Relaxed structures from a DFT study of the reaction NH2* + aniline → NHPh* + NH3 (surface group's replacement) on Si(100)-(2×1), with one NH2 and one H on each dimer, and every NH2 on the same side of the row

They can include metastable forms, forms that only their symmetry keeps from distorting, and reference structures, such as a clean host or a free molecule. Many lattices were held, and may come from another functional. Learned potentials proposed many of the starting structures, and made any amorphous part.

A slab (6 C, 35 H, 5 N and 56 Si atoms), relaxed in r2SCAN+rVV10 with the first 32 atoms held:
102
Lattice="10.8715 0 0 0 10.8715 0 0 0 30" pbc="T T F"
H 0.806 0.806 6.005
H 6.239 0.804 6
H 1.912 1.912 6.005
H 7.35 1.914 6
H 3.524 3.524 6.005
H 8.957 3.522 6
H 4.63 4.63 6.005
H 10.068 4.632 6
H 0.804 6.239 6
H 6.242 6.242 6.005
H 7.348 7.348 6.005
H 1.914 7.35 6
H 3.522 8.957 6
H 8.959 8.959 6.005
H 4.632 10.068 6
H 10.066 10.066 6.005
Si 0 0 6.928
Si 5.436 0 6.928
Si 2.718 2.718 6.928
Si 8.154 2.718 6.928
Si 0 5.436 6.928
Si 5.436 5.436 6.928
Si 2.718 8.154 6.928
Si 8.154 8.154 6.928
Si 4.077 1.359 8.287
Si 9.513 1.359 8.287
Si 1.359 4.077 8.287
Si 6.795 4.077 8.287
Si 4.077 6.795 8.287
Si 9.513 6.795 8.287
Si 1.359 9.513 8.287
Si 6.795 9.513 8.287
Si 8.128 0.023 9.639
Si 5.453 2.694 9.644
Si 10.851 2.742 9.642
Si 8.182 5.415 9.642
Si 2.693 5.457 9.642
Si 0.021 8.126 9.642
Si 5.413 8.178 9.639
Si 2.741 10.854 9.644
Si 1.361 1.367 10.922
Si 4.068 4.074 10.921
Si 6.801 6.802 10.911
Si 9.504 9.505 10.91
Si 6.792 1.357 11.077
Si 9.521 4.08 11.083
Si 1.355 6.786 11.083
Si 4.079 9.515 11.076
Si 5.448 5.433 12.211
Si 8.146 8.16 12.246
Si 0.001 10.858 12.21
Si 2.714 2.722 12.26
Si 8.162 2.714 12.464
Si 0.007 5.428 12.505
Si 2.722 8.145 12.462
Si 5.446 10.861 12.481
Si 9.597 1.278 13.691
Si 4.014 1.422 13.72
Si 6.73 4.147 13.699
Si 4.156 6.708 13.69
Si 9.434 6.871 13.73
Si 1.289 9.577 13.695
Si 1.435 4 13.788
Si 6.867 9.437 13.755
Si 2.215 0.486 14.911
Si 4.948 3.221 14.913
Si 7.633 5.941 14.932
Si 10.369 8.671 14.927
Si 0.494 2.18 14.973
Si 3.253 4.941 14.975
Si 5.907 7.632 14.967
Si 8.676 10.392 14.963
H 2.589 0.044 16.285
H 5.381 2.851 16.292
H 8.004 5.559 16.334
H 10.75 8.304 16.331
N 8.419 0.04 16.617
N 0.059 2.513 16.639
N 2.922 5.372 16.64
N 5.367 7.892 16.612
H 4.684 8.633 16.747
H 7.639 0.674 16.769
H 10.601 3.451 16.838
H 1.979 5.676 16.85
H 10.247 1.851 17.004
H 3.575 6.061 17.009
H 6.089 8.02 17.312
H 8.35 10.175 17.31
H 1.996 2.25 17.743
H 3.285 3.376 17.764
N 2.966 2.439 17.965
C 3.788 1.481 18.475
H 5.53 2.748 18.588
H 2.254 10.842 18.59
C 3.307 0.185 18.748
C 5.145 1.744 18.745
C 5.981 0.745 19.222
C 4.154 10.068 19.225
H 7.02 0.985 19.433
H 3.749 9.082 19.433
C 5.504 10.328 19.454
H 6.157 9.557 19.851

A slab (6 C, 35 H, 5 N and 56 Si atoms), relaxed in r2SCAN+rVV10 with the first 32 atoms held:
102
Lattice="10.8715 0 0 0 10.8715 0 0 0 30" pbc="T T F"
H 0.806 0.806 6.005
H 6.239 0.804 6
H 1.912 1.912 6.005
H 7.35 1.914 6
H 3.524 3.524 6.005
H 8.957 3.522 6
H 4.63 4.63 6.005
H 10.068 4.632 6
H 0.804 6.239 6
H 6.242 6.242 6.005
H 7.348 7.348 6.005
H 1.914 7.35 6
H 3.522 8.957 6
H 8.959 8.959 6.005
H 4.632 10.068 6
H 10.066 10.066 6.005
Si 0 0 6.928
Si 5.436 0 6.928
Si 2.718 2.718 6.928
Si 8.154 2.718 6.928
Si 0 5.436 6.928
Si 5.436 5.436 6.928
Si 2.718 8.154 6.928
Si 8.154 8.154 6.928
Si 4.077 1.359 8.287
Si 9.513 1.359 8.287
Si 1.359 4.077 8.287
Si 6.795 4.077 8.287
Si 4.077 6.795 8.287
Si 9.513 6.795 8.287
Si 1.359 9.513 8.287
Si 6.795 9.513 8.287
Si 8.134 0.026 9.644
Si 5.468 2.694 9.64
Si 10.843 2.74 9.645
Si 8.174 5.409 9.641
Si 2.698 5.457 9.638
Si 0.019 8.139 9.644
Si 5.414 8.174 9.642
Si 2.733 10.85 9.641
Si 1.344 1.351 10.923
Si 4.093 4.084 10.907
Si 6.79 6.783 10.916
Si 9.516 9.526 10.93
Si 6.816 1.373 11.085
Si 9.493 4.063 11.086
Si 1.356 6.79 11.068
Si 4.076 9.517 11.071
Si 2.739 2.707 12.198
Si 8.158 8.141 12.218
Si 10.858 0.015 12.278
Si 5.459 5.411 12.251
Si 5.454 0.005 12.455
Si 8.161 2.713 12.534
Si 10.861 5.425 12.457
Si 2.724 8.141 12.458
Si 4.029 1.44 13.691
Si 1.443 3.993 13.663
Si 4.147 6.715 13.703
Si 9.441 6.859 13.711
Si 6.86 9.424 13.69
Si 1.299 9.562 13.709
Si 9.587 1.291 13.824
Si 6.728 4.139 13.792
Si 2.271 0.467 14.892
Si 0.605 2.207 14.949
Si 3.179 4.94 14.93
Si 7.639 5.974 14.938
Si 5.919 7.649 14.945
Si 10.368 8.65 14.918
Si 4.889 3.24 14.952
Si 8.615 10.326 14.967
H 2.677 0.107 16.287
N 8.08 2.907 16.317
H 10.739 8.263 16.321
H 5.181 2.85 16.367
H 8.012 5.712 16.364
H 7.874 1.928 16.516
N 2.574 5.291 16.547
N 0.478 2.81 16.597
H 9.047 3.08 16.584
H 1.932 6.079 16.573
N 5.455 7.932 16.601
N 7.968 10.656 16.55
H 0.938 3.708 16.748
H 10.848 0.185 16.79
H 4.712 8.583 16.819
H 7.145 10.131 16.818
H 7.497 3.47 16.926
H 3.295 5.467 17.239
H 6.156 7.921 17.328
H 8.589 10.792 17.34
C 0.042 0.704 17.744
C 0.33 2.076 17.767
H 10.538 9.798 18.873
C 10.749 10.863 18.925
C 0.452 2.705 19.016
H 0.68 3.767 19.05
C 10.863 0.625 20.158
C 0.288 1.986 20.189
H 10.731 0.067 21.078
H 0.385 2.497 21.142

A slab (6 C, 35 H, 5 N and 56 Si atoms), relaxed in r2SCAN+rVV10 with the first 32 atoms held:
102
Lattice="10.8715 0 0 0 10.8715 0 0 0 30" pbc="T T F"
H 0.806 0.806 6.005
H 6.239 0.804 6
H 1.912 1.912 6.005
H 7.35 1.914 6
H 3.524 3.524 6.005
H 8.957 3.522 6
H 4.63 4.63 6.005
H 10.068 4.632 6
H 0.804 6.239 6
H 6.242 6.242 6.005
H 7.348 7.348 6.005
H 1.914 7.35 6
H 3.522 8.957 6
H 8.959 8.959 6.005
H 4.632 10.068 6
H 10.066 10.066 6.005
Si 0 0 6.928
Si 5.436 0 6.928
Si 2.718 2.718 6.928
Si 8.154 2.718 6.928
Si 0 5.436 6.928
Si 5.436 5.436 6.928
Si 2.718 8.154 6.928
Si 8.154 8.154 6.928
Si 4.077 1.359 8.287
Si 9.513 1.359 8.287
Si 1.359 4.077 8.287
Si 6.795 4.077 8.287
Si 4.077 6.795 8.287
Si 9.513 6.795 8.287
Si 1.359 9.513 8.287
Si 6.795 9.513 8.287
Si 8.129 0.023 9.64
Si 5.453 2.695 9.643
Si 10.85 2.743 9.642
Si 8.181 5.415 9.642
Si 2.693 5.457 9.642
Si 0.021 8.126 9.642
Si 5.413 8.179 9.64
Si 2.741 10.854 9.643
Si 1.361 1.367 10.921
Si 4.068 4.075 10.921
Si 6.802 6.803 10.911
Si 9.506 9.507 10.911
Si 6.792 1.357 11.077
Si 9.52 4.08 11.083
Si 1.356 6.788 11.082
Si 4.078 9.515 11.077
Si 5.449 5.434 12.212
Si 8.147 8.161 12.246
Si 0.004 10.859 12.213
Si 2.713 2.722 12.258
Si 8.161 2.713 12.464
Si 0.007 5.43 12.502
Si 2.722 8.146 12.465
Si 5.446 10.861 12.48
Si 9.599 1.279 13.69
Si 4.013 1.423 13.718
Si 6.728 4.146 13.7
Si 4.157 6.71 13.692
Si 9.436 6.873 13.73
Si 1.289 9.578 13.703
Si 1.434 4.002 13.783
Si 6.869 9.44 13.754
Si 2.213 0.492 14.914
Si 4.944 3.221 14.914
Si 7.637 5.939 14.929
Si 10.366 8.672 14.933
Si 0.492 2.187 14.973
Si 3.25 4.943 14.971
Si 5.915 7.632 14.964
Si 8.675 10.398 14.966
H 2.587 0.078 16.299
H 5.367 2.844 16.295
H 8.005 5.56 16.333
H 10.748 8.301 16.335
N 8.418 0.066 16.611
N 0.068 2.526 16.635
N 2.906 5.373 16.634
N 5.396 7.895 16.617
H 7.676 0.747 16.75
H 1.963 5.684 16.835
H 4.765 8.677 16.768
H 10.657 3.472 16.857
H 10.254 1.878 17.018
H 3.559 6.058 17.012
H 6.131 7.959 17.312
H 8.293 10.215 17.311
H 2.054 2.179 17.813
H 3.174 3.459 17.806
N 2.941 2.534 18.147
C 3.926 1.677 18.55
H 2.652 10.812 18.643
H 5.449 3.197 18.66
C 3.663 0.314 18.778
C 5.234 2.14 18.788
C 6.235 1.27 19.195
C 4.673 10.326 19.187
H 7.232 1.66 19.378
H 4.434 9.281 19.368
C 5.973 10.786 19.386
H 6.754 10.114 19.727

A slab (6 C, 35 H, 5 N and 56 Si atoms), relaxed in r2SCAN+rVV10 with the first 32 atoms held:
102
Lattice="10.8715 0 0 0 10.8715 0 0 0 30" pbc="T T F"
H 0.806 0.806 6.005
H 6.239 0.804 6
H 1.912 1.912 6.005
H 7.35 1.914 6
H 3.524 3.524 6.005
H 8.957 3.522 6
H 4.63 4.63 6.005
H 10.068 4.632 6
H 0.804 6.239 6
H 6.242 6.242 6.005
H 7.348 7.348 6.005
H 1.914 7.35 6
H 3.522 8.957 6
H 8.959 8.959 6.005
H 4.632 10.068 6
H 10.066 10.066 6.005
Si 0 0 6.928
Si 5.436 0 6.928
Si 2.718 2.718 6.928
Si 8.154 2.718 6.928
Si 0 5.436 6.928
Si 5.436 5.436 6.928
Si 2.718 8.154 6.928
Si 8.154 8.154 6.928
Si 4.077 1.359 8.287
Si 9.513 1.359 8.287
Si 1.359 4.077 8.287
Si 6.795 4.077 8.287
Si 4.077 6.795 8.287
Si 9.513 6.795 8.287
Si 1.359 9.513 8.287
Si 6.795 9.513 8.287
Si 8.13 0.022 9.64
Si 5.457 2.697 9.643
Si 10.85 2.742 9.641
Si 8.176 5.414 9.642
Si 2.694 5.458 9.641
Si 0.024 8.129 9.643
Si 5.413 8.177 9.641
Si 2.741 10.848 9.642
Si 1.359 1.36 10.916
Si 4.076 4.082 10.92
Si 6.795 6.799 10.916
Si 9.51 9.51 10.914
Si 6.795 1.357 11.076
Si 9.514 4.077 11.079
Si 1.361 6.792 11.082
Si 4.075 9.508 11.08
Si 2.725 2.711 12.234
Si 5.438 5.443 12.234
Si 8.159 8.15 12.236
Si 0.001 10.866 12.227
Si 8.161 2.71 12.471
Si 0.005 5.43 12.481
Si 2.725 8.142 12.482
Si 5.445 10.859 12.472
Si 9.6 1.288 13.72
Si 4.016 1.421 13.713
Si 1.448 4.002 13.726
Si 6.727 4.145 13.702
Si 4.173 6.732 13.741
Si 9.446 6.865 13.726
Si 6.887 9.445 13.724
Si 1.284 9.576 13.709
Si 2.219 0.492 14.912
Si 4.935 3.223 14.911
Si 7.646 5.932 14.925
Si 10.363 8.665 14.938
Si 0.528 2.21 14.954
Si 3.231 4.946 14.958
Si 5.972 7.673 14.982
Si 8.671 10.391 14.971
H 2.592 0.1 16.304
H 5.359 2.846 16.292
H 8.02 5.547 16.325
H 10.751 8.292 16.336
N 8.352 0.021 16.612
N 0.218 2.653 16.629
N 2.849 5.423 16.595
N 5.737 8.162 16.627
H 7.759 0.84 16.71
H 10.572 3.518 16.748
H 2.778 6.416 16.778
H 5.323 9.06 16.848
H 2.092 4.939 17.063
H 10.599 1.932 17.153
H 7.971 10.171 17.218
H 5.472 7.477 17.321
H 2.258 2.436 17.813
H 3.628 3.434 17.848
N 3.162 2.623 18.231
C 3.95 1.561 18.609
H 2.318 0.16 18.725
H 5.779 2.701 18.661
C 5.332 1.723 18.815
C 3.388 0.297 18.852
C 6.115 0.656 19.233
C 4.183 10.109 19.264
H 7.178 0.81 19.398
H 3.72 9.145 19.453
C 5.554 10.272 19.453
H 6.168 9.442 19.785

A slab (6 C, 35 H, 5 N and 56 Si atoms), relaxed in r2SCAN+rVV10 with the first 32 atoms held:
102
Lattice="10.8715 0 0 0 10.8715 0 0 0 30" pbc="T T F"
H 0.806 0.806 6.005
H 6.239 0.804 6
H 1.912 1.912 6.005
H 7.35 1.914 6
H 3.524 3.524 6.005
H 8.957 3.522 6
H 4.63 4.63 6.005
H 10.068 4.632 6
H 0.804 6.239 6
H 6.242 6.242 6.005
H 7.348 7.348 6.005
H 1.914 7.35 6
H 3.522 8.957 6
H 8.959 8.959 6.005
H 4.632 10.068 6
H 10.066 10.066 6.005
Si 0 0 6.928
Si 5.436 0 6.928
Si 2.718 2.718 6.928
Si 8.154 2.718 6.928
Si 0 5.436 6.928
Si 5.436 5.436 6.928
Si 2.718 8.154 6.928
Si 8.154 8.154 6.928
Si 4.077 1.359 8.287
Si 9.513 1.359 8.287
Si 1.359 4.077 8.287
Si 6.795 4.077 8.287
Si 4.077 6.795 8.287
Si 9.513 6.795 8.287
Si 1.359 9.513 8.287
Si 6.795 9.513 8.287
Si 8.128 0.023 9.64
Si 5.452 2.696 9.643
Si 10.851 2.742 9.644
Si 8.181 5.414 9.64
Si 2.694 5.457 9.643
Si 0.023 8.124 9.64
Si 5.413 8.179 9.642
Si 2.741 10.854 9.642
Si 1.367 1.368 10.923
Si 4.069 4.074 10.925
Si 6.8 6.797 10.911
Si 9.508 9.505 10.907
Si 6.789 1.36 11.076
Si 9.519 4.082 11.082
Si 1.357 6.788 11.082
Si 4.076 9.517 11.079
Si 5.447 5.431 12.219
Si 8.156 8.152 12.236
Si 0.009 10.855 12.208
Si 2.712 2.727 12.267
Si 5.437 -0.001 12.483
Si 8.155 2.717 12.464
Si 0.012 5.425 12.498
Si 2.725 8.144 12.468
Si 9.598 1.278 13.675
Si 4.01 1.434 13.741
Si 6.726 4.146 13.712
Si 4.173 6.724 13.698
Si 9.439 6.865 13.725
Si 6.879 9.446 13.729
Si 1.286 9.574 13.704
Si 1.446 4.017 13.787
Si 2.194 0.498 14.918
Si 4.941 3.234 14.95
Si 7.639 5.941 14.931
Si 10.362 8.666 14.93
Si 8.678 10.396 14.947
Si 0.476 2.206 14.954
Si 3.268 4.976 14.995
Si 5.947 7.666 14.961
H 2.55 0.079 16.314
H 5.378 2.859 16.332
H 8.015 5.559 16.33
H 10.745 8.301 16.331
N 8.397 0.077 16.585
N 0.005 2.571 16.609
N 3.069 5.586 16.6
N 5.625 8.148 16.602
H 7.766 0.868 16.668
H 2.555 6.447 16.73
H 5.143 9.03 16.724
H 10.505 3.504 16.755
H 10.219 1.895 16.993
H 5.179 7.445 17.183
H 8.101 10.235 17.243
H 2.898 4.946 17.365
H 3.337 1.706 17.634
H 1.806 2.456 17.636
N 2.799 2.528 17.859
C 3.168 3.222 18.994
H 5.165 2.42 19.054
H 1.262 4.2 19.218
C 4.465 3.113 19.515
C 2.275 4.118 19.603
C 4.855 3.881 20.601
C 2.68 4.885 20.688
H 5.865 3.781 20.985
H 1.972 5.569 21.146
C 3.97 4.778 21.195
H 4.281 5.377 22.044

A slab (6 C, 35 H, 5 N and 56 Si atoms), relaxed in r2SCAN+rVV10 with the first 32 atoms held:
102
Lattice="10.8715 0 0 0 10.8715 0 0 0 30" pbc="T T F"
H 0.806 0.806 6.006
H 6.239 0.804 6
H 1.912 1.912 6.006
H 7.35 1.914 6
H 3.524 3.524 6.006
H 8.957 3.522 6
H 4.63 4.63 6.006
H 10.068 4.632 6
H 0.804 6.239 6
H 6.242 6.242 6.006
H 7.348 7.348 6.006
H 1.914 7.35 6
H 3.522 8.957 6
H 8.959 8.959 6.006
H 4.632 10.068 6
H 10.066 10.066 6.006
Si 0 0 6.928
Si 5.436 0 6.928
Si 2.718 2.718 6.928
Si 8.154 2.718 6.928
Si 0 5.436 6.928
Si 5.436 5.436 6.928
Si 2.718 8.154 6.928
Si 8.154 8.154 6.928
Si 4.077 1.359 8.287
Si 9.513 1.359 8.287
Si 1.359 4.077 8.287
Si 6.795 4.077 8.287
Si 4.077 6.795 8.287
Si 9.513 6.795 8.287
Si 1.359 9.513 8.287
Si 6.795 9.513 8.287
Si 8.129 0.023 9.64
Si 5.455 2.697 9.644
Si 10.85 2.742 9.643
Si 8.178 5.414 9.643
Si 2.695 5.457 9.642
Si 0.023 8.128 9.642
Si 5.414 8.178 9.642
Si 2.741 10.851 9.644
Si 1.362 1.365 10.92
Si 4.074 4.079 10.923
Si 6.798 6.799 10.917
Si 9.507 9.508 10.91
Si 6.794 1.359 11.077
Si 9.516 4.079 11.082
Si 1.358 6.788 11.082
Si 4.076 9.511 11.08
Si 2.72 2.721 12.25
Si 5.441 5.439 12.231
Si 8.157 8.153 12.24
Si 0.001 10.862 12.216
Si 8.16 2.713 12.471
Si 0.008 5.426 12.492
Si 2.724 8.14 12.475
Si 5.444 10.864 12.476
Si 9.603 1.285 13.704
Si 4.011 1.42 13.722
Si 6.733 4.153 13.71
Si 4.173 6.731 13.728
Si 9.443 6.866 13.727
Si 6.884 9.448 13.731
Si 1.285 9.576 13.699
Si 1.45 4.01 13.759
Si 2.214 0.482 14.917
Si 4.94 3.223 14.916
Si 7.642 5.946 14.936
Si 10.368 8.665 14.934
Si 0.515 2.203 14.955
Si 3.255 4.96 14.985
Si 5.955 7.679 14.982
Si 8.679 10.392 14.962
H 2.585 0.046 16.294
H 5.362 2.854 16.308
H 8.02 5.556 16.332
H 10.756 8.297 16.333
N 8.38 0.042 16.605
N 0.139 2.625 16.62
N 3.011 5.492 16.623
N 5.666 8.171 16.621
H 7.781 0.856 16.694
H 10.606 3.546 16.753
H 2.622 6.416 16.762
H 5.209 9.061 16.789
H 10.414 1.946 17.087
H 8.026 10.193 17.228
H 2.643 4.857 17.32
H 5.275 7.48 17.251
H 3.661 2.793 17.575
H 2.001 2.46 17.679
N 2.919 2.367 18.114
H 5.357 1.369 18.455
C 3.226 1.107 18.6
C 4.558 0.69 18.74
H 1.171 0.535 18.886
C 2.207 0.225 18.989
C 4.855 10.303 19.247
H 5.893 10.003 19.352
C 2.515 9.839 19.487
C 3.839 9.427 19.619
H 1.708 9.173 19.778
H 4.075 8.447 20.02

A slab (6 C, 32 H, 4 N and 56 Si atoms), relaxed in r2SCAN+rVV10 with the first 32 atoms held:
98
Lattice="10.8715 0 0 0 10.8715 0 0 0 30" pbc="T T F"
H 0.806 0.806 6.005
H 6.239 0.804 6
H 1.912 1.912 6.005
H 7.35 1.914 6
H 3.524 3.524 6.005
H 8.957 3.522 6
H 4.63 4.63 6.005
H 10.068 4.632 6
H 0.804 6.239 6
H 6.242 6.242 6.005
H 7.348 7.348 6.005
H 1.914 7.35 6
H 3.522 8.957 6
H 8.959 8.959 6.005
H 4.632 10.068 6
H 10.066 10.066 6.005
Si 0 0 6.928
Si 5.436 0 6.928
Si 2.718 2.718 6.928
Si 8.154 2.718 6.928
Si 0 5.436 6.928
Si 5.436 5.436 6.928
Si 2.718 8.154 6.928
Si 8.154 8.154 6.928
Si 4.077 1.359 8.287
Si 9.513 1.359 8.287
Si 1.359 4.077 8.287
Si 6.795 4.077 8.287
Si 4.077 6.795 8.287
Si 9.513 6.795 8.287
Si 1.359 9.513 8.287
Si 6.795 9.513 8.287
Si 8.133 0.022 9.642
Si 5.461 2.696 9.64
Si 10.848 2.741 9.645
Si 8.179 5.407 9.639
Si 2.695 5.461 9.642
Si 0.023 8.133 9.641
Si 5.411 8.176 9.643
Si 2.734 10.851 9.643
Si 1.352 1.357 10.925
Si 4.08 4.08 10.911
Si 6.797 6.787 10.908
Si 9.517 9.514 10.918
Si 6.802 1.363 11.076
Si 9.511 4.074 11.085
Si 1.358 6.798 11.08
Si 4.067 9.513 11.078
Si 2.728 2.716 12.225
Si 5.445 5.428 12.231
Si 8.167 8.134 12.218
Si 10.864 0 12.253
Si 8.165 2.706 12.49
Si 0.006 5.433 12.478
Si 2.712 8.154 12.486
Si 5.44 10.869 12.459
Si 4.02 1.434 13.707
Si 1.457 4.012 13.712
Si 6.734 4.147 13.721
Si 4.159 6.721 13.712
Si 9.446 6.864 13.726
Si 6.867 9.42 13.675
Si 1.279 9.587 13.742
Si 9.577 1.269 13.761
Si 2.236 0.513 14.928
Si 0.526 2.231 14.939
Si 4.936 3.225 14.932
Si 7.636 5.954 14.923
Si 5.92 7.678 14.946
Si 3.245 4.948 14.963
Si 10.343 8.671 14.954
Si 8.592 10.346 14.972
H 2.653 0.141 16.314
H 5.307 2.841 16.331
H 8.014 5.579 16.325
H 10.722 8.281 16.351
N 0.107 2.872 16.527
H 10.686 3.842 16.502
N 5.411 8.237 16.502
H 7.068 0.255 16.594
N 2.958 5.474 16.602
N 7.925 10.585 16.56
H 2.404 6.315 16.714
H 6.094 8.772 17.029
H 4.928 7.574 17.097
H 8.549 0.037 17.294
H 0.677 0.374 17.297
H 2.641 4.775 17.264
C 10.417 2.185 17.602
C 10.799 0.869 17.904
H 9.147 3.82 18.192
C 9.464 2.806 18.423
C 10.247 0.207 18.994
H 10.562 10.061 19.207
C 8.917 2.134 19.506
C 9.301 0.829 19.803
H 8.179 2.637 20.123
H 8.87 0.306 20.649

A slab (6 C, 32 H, 4 N and 56 Si atoms), relaxed in r2SCAN+rVV10 with the first 32 atoms held:
98
Lattice="10.8715 0 0 0 10.8715 0 0 0 30" pbc="T T F"
H 0.806 0.806 6.005
H 6.239 0.804 6
H 1.912 1.912 6.005
H 7.35 1.914 6
H 3.524 3.524 6.005
H 8.957 3.522 6
H 4.63 4.63 6.005
H 10.068 4.632 6
H 0.804 6.239 6
H 6.242 6.242 6.005
H 7.348 7.348 6.005
H 1.914 7.35 6
H 3.522 8.957 6
H 8.959 8.959 6.005
H 4.632 10.068 6
H 10.066 10.066 6.005
Si 0 0 6.928
Si 5.436 0 6.928
Si 2.718 2.718 6.928
Si 8.154 2.718 6.928
Si 0 5.436 6.928
Si 5.436 5.436 6.928
Si 2.718 8.154 6.928
Si 8.154 8.154 6.928
Si 4.077 1.359 8.287
Si 9.513 1.359 8.287
Si 1.359 4.077 8.287
Si 6.795 4.077 8.287
Si 4.077 6.795 8.287
Si 9.513 6.795 8.287
Si 1.359 9.513 8.287
Si 6.795 9.513 8.287
Si 8.134 0.022 9.641
Si 5.461 2.699 9.641
Si 10.848 2.741 9.644
Si 8.174 5.409 9.641
Si 2.696 5.462 9.643
Si 0.027 8.132 9.641
Si 5.411 8.176 9.644
Si 2.736 10.847 9.64
Si 1.352 1.351 10.917
Si 4.084 4.086 10.916
Si 6.79 6.786 10.916
Si 9.52 9.514 10.915
Si 6.802 1.363 11.075
Si 9.509 4.075 11.081
Si 1.363 6.8 11.083
Si 4.066 9.509 11.08
Si 2.737 2.702 12.21
Si 8.174 8.132 12.212
Si 10.866 -0.001 12.251
Si 5.436 5.437 12.255
Si 8.165 2.708 12.487
Si 0.004 5.436 12.471
Si 2.714 8.154 12.499
Si 5.44 10.867 12.454
Si 4.025 1.432 13.707
Si 1.452 3.994 13.676
Si 6.731 4.14 13.725
Si 9.45 6.867 13.727
Si 6.873 9.421 13.661
Si 1.275 9.588 13.746
Si 9.578 1.272 13.753
Si 4.15 6.727 13.755
Si 2.238 0.513 14.926
Si 0.529 2.231 14.929
Si 4.923 3.234 14.928
Si 7.642 5.948 14.918
Si 3.186 4.941 14.953
Si 5.947 7.686 14.953
Si 10.341 8.672 14.962
Si 8.595 10.349 14.963
H 2.654 0.144 16.313
H 5.292 2.845 16.328
H 8.018 5.583 16.324
H 10.708 8.291 16.361
N 0.113 2.896 16.512
H 10.658 3.856 16.46
N 2.574 5.43 16.5
N 5.56 8.313 16.524
H 7.139 0.382 16.581
N 7.928 10.615 16.553
H 6.26 8.955 16.892
H 3.069 6.119 17.047
H 2.159 4.724 17.095
H 5.27 7.67 17.249
H 8.578 0.006 17.288
H 0.742 0.435 17.354
C 10.411 2.21 17.584
C 10.826 0.915 17.925
H 9.072 3.816 18.1
C 9.412 2.816 18.36
C 10.259 0.254 19.009
H 10.601 10.125 19.254
C 8.85 2.147 19.438
C 9.266 0.861 19.773
H 8.077 2.637 20.022
H 8.823 0.34 20.614

A slab (6 C, 32 H, 4 N and 56 Si atoms), relaxed in r2SCAN+rVV10 with the first 32 atoms held:
98
Lattice="10.8715 0 0 0 10.8715 0 0 0 30" pbc="T T F"
H 0.806 0.806 6.005
H 6.239 0.804 6
H 1.912 1.912 6.005
H 7.35 1.914 6
H 3.524 3.524 6.005
H 8.957 3.522 6
H 4.63 4.63 6.005
H 10.068 4.632 6
H 0.804 6.239 6
H 6.242 6.242 6.005
H 7.348 7.348 6.005
H 1.914 7.35 6
H 3.522 8.957 6
H 8.959 8.959 6.005
H 4.632 10.068 6
H 10.066 10.066 6.005
Si 0 0 6.928
Si 5.436 0 6.928
Si 2.718 2.718 6.928
Si 8.154 2.718 6.928
Si 0 5.436 6.928
Si 5.436 5.436 6.928
Si 2.718 8.154 6.928
Si 8.154 8.154 6.928
Si 4.077 1.359 8.287
Si 9.513 1.359 8.287
Si 1.359 4.077 8.287
Si 6.795 4.077 8.287
Si 4.077 6.795 8.287
Si 9.513 6.795 8.287
Si 1.359 9.513 8.287
Si 6.795 9.513 8.287
Si 8.133 0.022 9.64
Si 5.457 2.696 9.642
Si 10.848 2.744 9.645
Si 8.18 5.411 9.643
Si 2.692 5.455 9.638
Si 0.021 8.13 9.644
Si 5.417 8.176 9.64
Si 2.735 10.855 9.644
Si 1.358 1.369 10.927
Si 4.07 4.075 10.916
Si 6.8 6.793 10.915
Si 9.513 9.515 10.919
Si 6.807 1.367 11.074
Si 9.516 4.078 11.089
Si 1.346 6.775 11.076
Si 4.076 9.513 11.069
Si 10.867 0.008 12.24
Si 5.437 5.43 12.221
Si 8.169 8.14 12.235
Si 2.715 2.728 12.254
Si 2.721 8.128 12.442
Si 5.45 0.001 12.454
Si 8.164 2.72 12.492
Si 0.003 5.418 12.51
Si 4.036 1.434 13.704
Si 6.717 4.154 13.718
Si 4.156 6.725 13.697
Si 6.879 9.446 13.693
Si 1.287 9.545 13.674
Si 9.595 1.296 13.759
Si 1.453 4.012 13.784
Si 9.439 6.861 13.751
Si 2.257 0.437 14.859
Si 4.938 3.223 14.945
Si 7.593 5.971 14.929
Si 5.92 7.698 14.934
Si 10.36 8.687 14.921
Si 0.582 2.151 14.965
Si 3.269 4.964 14.99
Si 8.625 10.391 14.958
H 10.019 4.548 16.02
H 2.599 0.08 16.278
H 5.318 2.842 16.34
H 7.886 5.604 16.345
H 10.782 8.363 16.319
N 8.046 0.013 16.511
N 3.049 5.508 16.63
N 5.595 8.218 16.567
N 0.458 2.336 16.715
H 2.408 6.287 16.748
H 5.093 9.095 16.653
C 10.488 4.596 17
H 8.615 0.622 17.084
H 7.554 10.201 17.074
H 0.924 1.595 17.223
H 5.146 7.526 17.159
H 2.79 4.802 17.312
H 9.817 6.587 17.383
C 0.31 3.483 17.485
C 10.374 5.743 17.774
C 0.872 3.55 18.77
C 0.078 5.814 19.039
H 1.409 2.688 19.16
C 0.757 4.703 19.533
H 10.855 6.714 19.635
H 1.205 4.734 20.521
